Relaxed crystal structures

BiSc3O6 (R-3m), relaxed in r2SCAN+rVV10:
{"group": "R-3m", "cell": {"a": 3.43, "c": 37.057}, "sites": [["Bi", "3a", 0, 0, 0], ["Sc", "3b", 0, 0, 0.5], ["Sc", "6c", 0, 0, 0.2489], ["O", "6c", 0, 0, 0.0873], ["O", "6c", 0, 0, 0.1926], ["O", "6c", 0, 0, 0.3691]]}

BiSc3O6 (Ia-3), relaxed in r2SCAN+rVV10:
{"group": "Ia-3", "cell": {"a": 10.139}, "sites": [["Bi", "8b", 0.25, 0.25, 0.25], ["Sc", "24d", 0.9729, 0, 0.25], ["O", "48e", 0.4037, 0.1432, 0.3823]]}

BiSc3O6 (R-3), relaxed in r2SCAN+rVV10:
{"group": "R-3", "cell": {"a": 5.361, "c": 32.162}, "sites": [["Bi", "6c", 0, 0, 0.1935], ["Sc", "6c", 0, 0, 0.3221], ["Sc", "6c", 0, 0, 0.0665], ["Sc", "6c", 0, 0, 0.4137], ["O", "18f", 0.6375, 0.6721, 0.0364], ["O", "18f", 0.6842, -0.0025, 0.1088]]}

BiSc3O6 (Pcca), relaxed in r2SCAN+rVV10:
{"group": "Pcca", "cell": {"a": 10.031, "b": 10.328, "c": 10.03}, "sites": [["Bi", "4d", 0.25, 0, 0.9711], ["Bi", "4c", 0, 0.9606, 0.25], ["Sc", "4e", 0.25, 0.5, 0.5402], ["Sc", "4c", 0, 0.4673, 0.25], ["Sc", "8f", 0.2464, 0.2668, 0.2562], ["Sc", "8f", 0.9627, 0.2687, -0.0003], ["O", "8f", 0.3874, 0.1759, 0.3928], ["O", "8f", 0.1515, 0.4033, 0.3845], ["O", "8f", 0.388, 0.388, 0.1572], ["O", "8f", 0.882, 0.6464, 0.888], ["O", "8f", 0.6672, 0.8675, 0.874], ["O", "8f", 0.8937, 0.8532, 0.6471]]}

BiSc3O6 (P2/c), relaxed in r2SCAN+rVV10:
{"group": "P2/c", "cell": {"a": 16.614, "b": 5.426, "c": 5.67, "beta": 93.2}, "sites": [["Bi", "4g", 0.0783, 0.7653, 0.0503], ["Sc", "4g", 0.22, 0.2548, 0.9844], ["Sc", "4g", 0.3181, 0.2453, 0.5522], ["Sc", "4g", 0.452, 0.749, 0.4677], ["O", "2e", 0, 0.0135, 0.25], ["O", "4g", 0.1026, 0.6538, 0.4345], ["O", "4g", 0.2674, 0.5471, 0.7728], ["O", "4g", 0.2026, 0.0862, 0.6349], ["O", "4g", 0.3395, 0.0993, 0.9124], ["O", "2f", 0.5, 0.0474, 0.25], ["O", "4g", 0.4306, 0.5988, 0.1063]]}

BiSc3O6 (P21/c), relaxed in r2SCAN+rVV10:
{"group": "P2_1/n", "cell": {"a": 10.084, "b": 11.195, "c": 9.399, "beta": 108.33}, "sites": [["Bi", "4e", 0.7591, 0.6563, 0.9696], ["Bi", "4e", 0.7447, 0.6405, 0.3569], ["Sc", "4e", 0.4124, 0.0962, 0.2193], ["Sc", "4e", 0.4185, 0.1085, 0.5586], ["Sc", "4e", 0.4162, 0.1116, 0.8886], ["Sc", "4e", 0.4161, 0.6235, 0.2207], ["Sc", "4e", 0.4581, 0.6177, 0.575], ["Sc", "4e", 0.4308, 0.6107, 0.8928], ["O", "4e", 0.2034, 0.1667, 0.1418], ["O", "4e", 0.2083, 0.1638, 0.4934], ["O", "4e", 0.1991, 0.1456, 0.8213], ["O", "4e", 0.1215, 0.4773, 0.1177], ["O", "4e", 0.1173, 0.4753, 0.4628], ["O", "4e", 0.1136, 0.4827, 0.7861], ["O", "4e", 0.5375, 0.7759, 0.2636], ["O", "4e", 0.5164, 0.7929, 0.5909], ["O", "4e", 0.5319, 0.7822, 0.9216], ["O", "4e", 0.4116, 0.4303, 0.213], ["O", "4e", 0.4258, 0.4293, 0.5678], ["O", "4e", 0.4235, 0.4262, 0.8863]]}

LaSc3O6 (P21/c), no spin, relaxed in r2SCAN+rVV10:
{"group": "P2_1/n", "cell": {"a": 10.145, "b": 11.301, "c": 9.379, "beta": 108.09}, "sites": [["La", "4e", 0.7566, 0.657, 0.9787], ["La", "4e", 0.7552, 0.6521, 0.3601], ["Sc", "4e", 0.4124, 0.0961, 0.2203], ["Sc", "4e", 0.4218, 0.1071, 0.5568], ["Sc", "4e", 0.4185, 0.1093, 0.8884], ["Sc", "4e", 0.418, 0.6228, 0.2257], ["Sc", "4e", 0.4576, 0.6132, 0.5723], ["Sc", "4e", 0.4277, 0.6036, 0.8912], ["O", "4e", 0.2045, 0.158, 0.1402], ["O", "4e", 0.2083, 0.1567, 0.4929], ["O", "4e", 0.2046, 0.163, 0.8184], ["O", "4e", 0.1169, 0.4809, 0.1185], ["O", "4e", 0.1135, 0.4792, 0.4596], ["O", "4e", 0.1203, 0.477, 0.7882], ["O", "4e", 0.5367, 0.7782, 0.2639], ["O", "4e", 0.5124, 0.7912, 0.5888], ["O", "4e", 0.523, 0.7829, 0.9226], ["O", "4e", 0.4225, 0.4341, 0.2136], ["O", "4e", 0.4292, 0.4284, 0.5676], ["O", "4e", 0.4167, 0.421, 0.8923]]}

LaSc3O6 (Pcca), no spin, relaxed in r2SCAN+rVV10:
{"group": "Pcca", "cell": {"a": 10.083, "b": 10.338, "c": 10.149}, "sites": [["La", "4d", 0.25, 0, 0.9777], ["La", "4c", 0, 0.9673, 0.25], ["Sc", "4e", 0.25, 0.5, 0.5428], ["Sc", "4c", 0, 0.4641, 0.25], ["Sc", "8f", 0.2505, 0.2702, 0.2604], ["Sc", "8f", 0.964, 0.2709, -0.0027], ["O", "8f", 0.3851, 0.1772, 0.397], ["O", "8f", 0.1504, 0.4045, 0.3876], ["O", "8f", 0.3881, 0.3904, 0.1589], ["O", "8f", 0.8814, 0.6476, 0.8843], ["O", "8f", 0.6656, 0.8617, 0.8677], ["O", "8f", 0.8943, 0.8547, 0.6414]]}

BiSc3O6 (P21/m), relaxed in r2SCAN+rVV10:
{"group": "P2_1/m", "cell": {"a": 6.924, "b": 10.593, "c": 6.937, "beta": 95.54}, "sites": [["Bi", "2e", 0.1486, 0.25, 0.9201], ["Bi", "2e", 0.7499, 0.25, 0.53], ["Sc", "4f", 0.0414, 0.066, 0.3001], ["Sc", "4f", 0.3083, 0.5817, 0.0231], ["Sc", "4f", 0.3647, 0.0687, 0.6272], ["O", "2a", 0, 0, 0], ["O", "2e", 0.1108, 0.25, 0.2207], ["O", "2e", 0.4425, 0.25, 0.5633], ["O", "2e", 0.7878, 0.25, 0.8859], ["O", "4f", 0.0724, 0.1048, 0.5923], ["O", "4f", 0.2566, 0.6065, 0.7311], ["O", "4f", 0.3303, 0.5181, 0.3403], ["O", "4f", 0.3954, 0.1022, 0.9278]]}

BiSc3O6 (P212121), relaxed in r2SCAN+rVV10:
{"group": "P2_12_12_1", "cell": {"a": 9.578, "b": 9.403, "c": 11.197}, "sites": [["Bi", "4a", 0.7556, 0.3871, 0.4021], ["Bi", "4a", 0.7568, 0.7833, 0.3995], ["Sc", "4a", 0.4113, 0.0809, 0.8594], ["Sc", "4a", 0.4169, 0.4164, 0.8488], ["Sc", "4a", 0.419, 0.7511, 0.8598], ["Sc", "4a", 0.4536, 0.078, 0.3654], ["Sc", "4a", 0.4211, 0.4173, 0.3759], ["Sc", "4a", 0.4299, 0.7489, 0.3578], ["O", "4a", 0.1996, 0.0813, 0.8975], ["O", "4a", 0.2095, 0.4106, 0.9201], ["O", "4a", 0.2043, 0.7599, 0.9161], ["O", "4a", 0.1136, 0.0861, 0.2319], ["O", "4a", 0.1198, 0.4095, 0.2265], ["O", "4a", 0.1206, 0.7557, 0.2267], ["O", "4a", 0.5146, 0.0803, 0.5424], ["O", "4a", 0.5377, 0.4168, 0.5284], ["O", "4a", 0.5266, 0.7515, 0.5336], ["O", "4a", 0.4347, 0.081, 0.1803], ["O", "4a", 0.4127, 0.4057, 0.1812], ["O", "4a", 0.4201, 0.7572, 0.1721]]}

BiSc3O6 (P21/c), relaxed in r2SCAN+rVV10:
{"group": "P2_1/c", "cell": {"a": 34.682, "b": 5.345, "c": 5.576, "beta": 93.88}, "sites": [["Bi", "4e", 0.1253, 0.5021, 0.2689], ["Bi", "4e", 0.037, 0.5264, 0.7343], ["Sc", "4e", 0.1963, -0.0008, 0.2241], ["Sc", "4e", 0.2437, 0.9973, 0.8001], ["Sc", "4e", 0.3084, 0.4987, 0.7226], ["Sc", "4e", 0.3559, 0.5006, 0.2943], ["Sc", "4e", 0.4202, 0.0001, 0.2167], ["Sc", "4e", 0.4679, -0.0003, 0.7887], ["O", "4e", 0.0687, 0.5632, 0.3625], ["O", "4e", 0.1379, 0.3921, 0.6459], ["O", "4e", 0.0003, 0.2496, 0.5006], ["O", "4e", 0.2189, 0.2979, 0.0156], ["O", "4e", 0.1883, 0.8357, 0.8813], ["O", "4e", 0.254, 0.8541, 0.1667], ["O", "4e", 0.3322, 0.7974, 0.5083], ["O", "4e", 0.2983, 0.3521, 0.3589], ["O", "4e", 0.3656, 0.3502, 0.6566], ["O", "4e", 0.4441, 0.2976, 0.0027], ["O", "4e", 0.4106, 0.851, 0.8538], ["O", "4e", 0.4775, 0.8513, 0.1518]]}

BiSc3O6 (P21), relaxed in r2SCAN+rVV10:
{"group": "P2_1", "cell": {"a": 34.606, "b": 5.35, "c": 5.586, "beta": 94.18}, "sites": [["Bi", "2a", 0.1251, 0.5109, 0.0213], ["Bi", "2a", 0.1232, 1.0021, 0.516], ["Bi", "2a", 0.0375, 0.617, 0.4865], ["Bi", "2a", 0.037, 0.0559, 0.9914], ["Sc", "2a", 0.1956, 0.9916, 0.9634], ["Sc", "2a", 0.1961, 0.4913, 0.469], ["Sc", "2a", 0.2432, 0.986, 0.5424], ["Sc", "2a", 0.2436, 0.4909, 0.0432], ["Sc", "2a", 0.3081, 0.4879, 0.467], ["Sc", "2a", 0.3081, -0.01, 0.9672], ["Sc", "2a", 0.3557, 0.4897, 0.04], ["Sc", "2a", 0.3557, 0.9889, 0.5404], ["Sc", "2a", 0.4201, -0.0108, 0.9645], ["Sc", "2a", 0.4201, 0.4892, 0.4645], ["Sc", "2a", 0.4678, -0.0112, 0.5378], ["Sc", "2a", 0.4678, 0.4895, 0.0378], ["O", "2a", 0.0758, 0.6847, 0.1555], ["O", "2a", 0.0654, 1.0186, 0.5984], ["O", "2a", 0.1372, 0.3811, 0.3904], ["O", "2a", 0.1385, 0.0961, 0.8923], ["O", "2a", 0.0006, 0.3299, 0.2411], ["O", "2a", -0.0009, 0.3306, 0.7564], ["O", "2a", 0.2187, 0.288, 0.758], ["O", "2a", 0.2185, 0.1929, 0.2573], ["O", "2a", 0.1895, 0.8242, 0.6234], ["O", "2a", 0.1853, 0.6522, 0.1199], ["O", "2a", 0.254, 0.8418, 0.9126], ["O", "2a", 0.2533, 0.6356, 0.4048], ["O", "2a", 0.332, 0.7866, 0.2538], ["O", "2a", 0.3319, 0.6915, 0.7532], ["O", "2a", 0.298, 0.3414, 0.1028], ["O", "2a", 0.2981, 0.1379, 0.6038], ["O", "2a", 0.3653, 0.3395, 0.4025], ["O", "2a", 0.3655, 0.1392, 0.9029], ["O", "2a", 0.444, 0.2869, 0.7511], ["O", "2a", 0.444, 0.1916, 0.2512], ["O", "2a", 0.4104, 0.8399, 0.6014], ["O", "2a", 0.4104, 0.6383, 0.1014], ["O", "2a", 0.4775, 0.8402, 0.901], ["O", "2a", 0.4775, 0.6381, 0.401]]}

BiSc3O6 (Pmc21), relaxed in r2SCAN+rVV10:
{"group": "Pmc2_1", "cell": {"a": 7.891, "b": 5.355, "c": 5.677}, "sites": [["Bi", "2a", 0, 0.7374, 0.05], ["Sc", "2b", 0.5, 0.7586, 0.9502], ["Sc", "4c", 0.2639, 0.7502, 0.5044], ["O", "2a", 0, 0.8599, 0.4817], ["O", "2b", 0.5, 0.5969, 0.5866], ["O", "4c", 0.2082, 0.4142, 0.3316], ["O", "4c", 0.3334, 0.0662, 0.6943]]}

BiSc3O6 (Pc), relaxed in r2SCAN+rVV10:
{"group": "Pc", "cell": {"a": 31.658, "b": 5.432, "c": 5.746, "beta": 92.33}, "sites": [["Bi", "2a", 0.0646, 0.7587, 0.992], ["Bi", "2a", 0.1936, 0.751, 0.912], ["Bi", "2a", 0.3236, 0.7504, 0.0492], ["Bi", "2a", 0.4535, 0.7447, 0.9724], ["Sc", "2a", 0.0044, 0.7478, 0.434], ["Sc", "2a", 0.1337, 0.7482, 0.4536], ["Sc", "2a", 0.2641, 0.7486, 0.4814], ["Sc", "2a", 0.3942, 0.7537, 0.5116], ["Sc", "2a", 0.5249, 0.7482, 0.5415], ["Sc", "2a", 0.5749, 0.7441, 0.1126], ["Sc", "2a", 0.6457, 0.7525, 0.5222], ["Sc", "2a", 0.6952, 0.7502, 0.0823], ["Sc", "2a", 0.7655, 0.749, 0.4909], ["Sc", "2a", 0.8153, 0.7489, 0.0514], ["Sc", "2a", 0.8855, 0.7514, 0.4621], ["Sc", "2a", 0.9359, 0.7523, 0.0225], ["O", "2a", 0.9966, 0.5976, 0.0804], ["O", "2a", 0.025, 0.052, 0.2172], ["O", "2a", 0.0702, 0.6462, 0.4049], ["O", "2a", 0.1294, 0.0792, 0.2785], ["O", "2a", 0.1511, 0.5578, 0.1599], ["O", "2a", 0.2007, 0.8488, 0.5013], ["O", "2a", 0.2595, 0.5815, 0.1528], ["O", "2a", 0.281, 0.0579, 0.2825], ["O", "2a", 0.3309, 0.6508, 0.4636], ["O", "2a", 0.3891, 0.0802, 0.3357], ["O", "2a", 0.4109, 0.5579, 0.2177], ["O", "2a", 0.4618, 0.8535, 0.5581], ["O", "2a", 0.516, 0.5834, 0.2075], ["O", "2a", 0.5478, 0.0509, 0.3378], ["O", "2a", 0.5871, 0.6005, 0.4753], ["O", "2a", 0.6341, 0.9014, 0.1627], ["O", "2a", 0.6708, 0.4515, 0.3019], ["O", "2a", 0.7065, 0.9034, 0.4408], ["O", "2a", 0.7546, 0.598, 0.1317], ["O", "2a", 0.7907, 0.0486, 0.2708], ["O", "2a", 0.8265, 0.5976, 0.4106], ["O", "2a", 0.8748, 0.8996, 0.1002], ["O", "2a", 0.9115, 0.4505, 0.2419], ["O", "2a", 0.9455, 0.9015, 0.3819]]}

BiSc3O6 (Pbcm), relaxed in r2SCAN+rVV10:
{"group": "Pbcm", "cell": {"a": 5.29, "b": 7.326, "c": 13.044}, "sites": [["Bi", "4d", 0.0018, 0.1328, 0.25], ["Sc", "4a", 0, 0, 0], ["Sc", "8e", 0.4924, 0.6548, 0.6027], ["O", "4c", 0.7971, 0.25, 0], ["O", "4d", 0.3404, 0.8025, 0.25], ["O", "8e", 0.1615, 0.0522, 0.6423], ["O", "8e", 0.335, 0.0969, 0.0665]]}

LaSc3O6 (Pbcm), no spin, relaxed in r2SCAN+rVV10:
{"group": "Pbcm", "cell": {"a": 5.295, "b": 7.379, "c": 12.867}, "sites": [["La", "4d", 0.0527, 0.1524, 0.25], ["Sc", "4a", 0, 0, 0], ["Sc", "8e", 0.4925, 0.6493, 0.6039], ["O", "4c", 0.7919, 0.25, 0], ["O", "4d", 0.3508, 0.8202, 0.25], ["O", "8e", 0.1552, 0.0646, 0.6421], ["O", "8e", 0.3267, 0.0982, 0.0752]]}
